Relaxed structures from a DFT study of a free-standing (110) film of 8 cation layers cut from tetragonal (P42/nmc) Hf0.5Zr0.5O2; indexed on a 3.6 × 3.6 × 5.2 Å cell, Hf and Zr in alternate planes, with 2 × (O replaced by 2 F) on each face per 26 Å² cell

They can include metastable forms, forms that only their symmetry keeps from distorting, and reference structures, such as a clean host or a free molecule. Many lattices were held, and may come from another functional. Learned potentials proposed many of the starting structures, and made any amorphous part.

A film (8 F, 8 Hf, 28 O and 8 Zr atoms), relaxed in r2SCAN+rVV10:
52
Lattice="5.0625 0 0 0 5.1806 0 0 0 34.3" pbc="T T F"
F 1.468 3.608 7
F 4.012 4.171 7
F 1.114 1.171 7.382
F 3.663 1.474 7.39
Hf 0.003 2.774 8.195
Zr 2.534 5.032 8.196
O 3.307 3.338 9.241
O 0.76 4.464 9.214
O 3.207 0.712 9.907
O 0.701 1.919 9.89
Zr 5.049 0.156 10.889
Hf 2.513 2.458 10.9
O 1.241 3.793 11.905
O 3.771 3.986 11.917
O 1.234 1.216 12.259
O 3.766 1.421 12.268
Hf 5.054 2.747 13.27
Zr 2.525 5.053 13.281
O 3.314 3.337 14.337
O 0.757 4.452 14.299
O 0.742 1.876 14.927
O 3.248 0.74 14.957
Zr 5.009 0.112 15.958
Hf 2.479 2.479 15.97
O 1.179 3.705 17.088
O 3.71 4.055 17.09
O 1.269 1.09 17.253
O 3.803 1.524 17.261
Hf 0.047 2.608 18.438
Zr 2.574 5.16 18.439
O 3.814 1.017 19.726
O 1.285 1.572 19.721
O 3.825 3.621 19.703
O 1.293 4.116 19.7
Hf 2.563 2.587 20.98
Zr 0.036 5.172 20.983
O 1.342 1.069 22.186
O 3.87 1.538 22.184
O 1.419 3.684 22.312
O 3.953 4.071 22.317
Zr 2.653 0.081 23.477
Hf 0.116 2.508 23.466
O 4.383 0.773 24.497
O 1.829 1.848 24.506
O 4.209 3.411 25.021
O 1.69 4.382 25.051
Hf 2.55 2.746 26.138
Zr 0.023 5.058 26.144
F 1.512 1.094 26.989
F 4.023 1.552 26.978
F 1.051 3.554 27.3
F 3.566 4.226 27.294

A film (8 F, 8 Hf, 28 O and 8 Zr atoms), relaxed in r2SCAN+rVV10:
52
Lattice="5.0625 0 0 0 5.1806 0 0 0 34.3" pbc="T T F"
F 1.519 3.562 7.024
F 4.065 4.221 7.03
F 1.068 1.107 7.344
F 3.618 1.544 7.356
Hf 0.021 2.753 8.19
Zr 2.548 5.057 8.184
O 3.409 3.402 9.297
O 0.863 4.4 9.264
O 3.247 0.767 9.842
O 0.74 1.862 9.831
Zr 4.992 0.096 10.855
Hf 2.467 2.501 10.868
O 1.158 3.698 11.996
O 3.689 4.067 12
O 1.234 1.089 12.157
O 3.768 1.528 12.165
Hf 0.008 2.619 13.34
Zr 2.528 5.153 13.343
O 3.753 3.605 14.584
O 1.219 4.128 14.579
O 3.719 1.014 14.667
O 1.194 1.571 14.655
Hf 2.521 2.565 15.885
Zr 5.048 5.18 15.886
O 3.796 1.552 17.149
O 1.265 3.614 17.15
O 1.265 1.03 17.15
O 3.796 4.113 17.15
Zr 2.544 0 18.414
Hf 0.007 2.566 18.415
O 3.873 1.016 19.633
O 1.336 1.574 19.645
O 3.839 3.607 19.716
O 1.31 4.131 19.722
Hf 2.52 2.623 20.96
Zr 0.002 5.157 20.957
O 1.296 1.093 22.143
O 3.825 1.532 22.134
O 1.371 3.702 22.304
O 3.903 4.071 22.3
Zr 2.6 0.101 23.445
Hf 0.062 2.505 23.431
O 4.346 0.771 24.457
O 1.79 1.867 24.469
O 4.184 3.406 25.004
O 1.667 4.405 25.036
Hf 2.509 2.757 26.11
Zr 5.044 5.061 26.115
F 3.973 1.547 26.944
F 1.461 1.111 26.956
F 1.011 3.566 27.276
F 3.528 4.225 27.27

A film (8 F, 8 Hf, 28 O and 8 Zr atoms), relaxed in r2SCAN+rVV10:
52
Lattice="5.0625 0 0 0 5.1806 0 0 0 34.7" pbc="T T F"
F 4.046 2.381 6.99
F 3.558 4.998 6.985
F 1.407 1.953 7.532
F 1.092 4.559 7.532
Hf 4.852 0.871 8.231
Zr 2.733 3.461 8.223
O 3.457 1.817 9.338
O 4.136 4.412 9.323
O 0.877 0.886 9.974
O 1.667 3.472 9.989
Hf 2.331 1.786 11.061
Zr 0.187 4.372 11.058
O 3.754 0.52 11.966
O 3.818 3.092 11.973
O 1.29 0.423 12.465
O 1.223 2.993 12.469
Hf 4.859 1.725 13.37
Zr 2.721 4.318 13.378
O 3.286 2.504 14.399
O 4.334 5.098 14.368
O 0.756 1.846 15.172
O 1.803 4.433 15.206
Zr 0.189 0.034 16.194
Hf 2.33 2.626 16.201
O 3.75 1.344 17.088
O 3.83 3.914 17.095
O 1.299 1.269 17.604
O 1.219 3.839 17.612
Hf 4.863 2.558 18.499
Zr 2.721 5.15 18.505
O 4.335 0.751 19.495
O 3.289 3.338 19.527
O 1.805 0.085 20.332
O 0.759 2.679 20.3
Zr 0.193 0.866 21.321
Hf 2.331 3.459 21.33
O 3.759 2.191 22.232
O 3.826 4.761 22.235
O 1.291 2.092 22.726
O 1.227 4.664 22.734
Zr 2.723 0.812 23.641
Hf 4.868 3.398 23.639
O 4.203 1.711 24.712
O 3.414 4.298 24.725
O 1.611 0.772 25.378
O 0.933 3.366 25.361
Zr 0.209 1.722 26.477
Hf 2.328 4.312 26.468
F 3.631 0.624 27.169
F 3.947 3.232 27.167
F 1.035 0.185 27.715
F 1.525 2.801 27.708
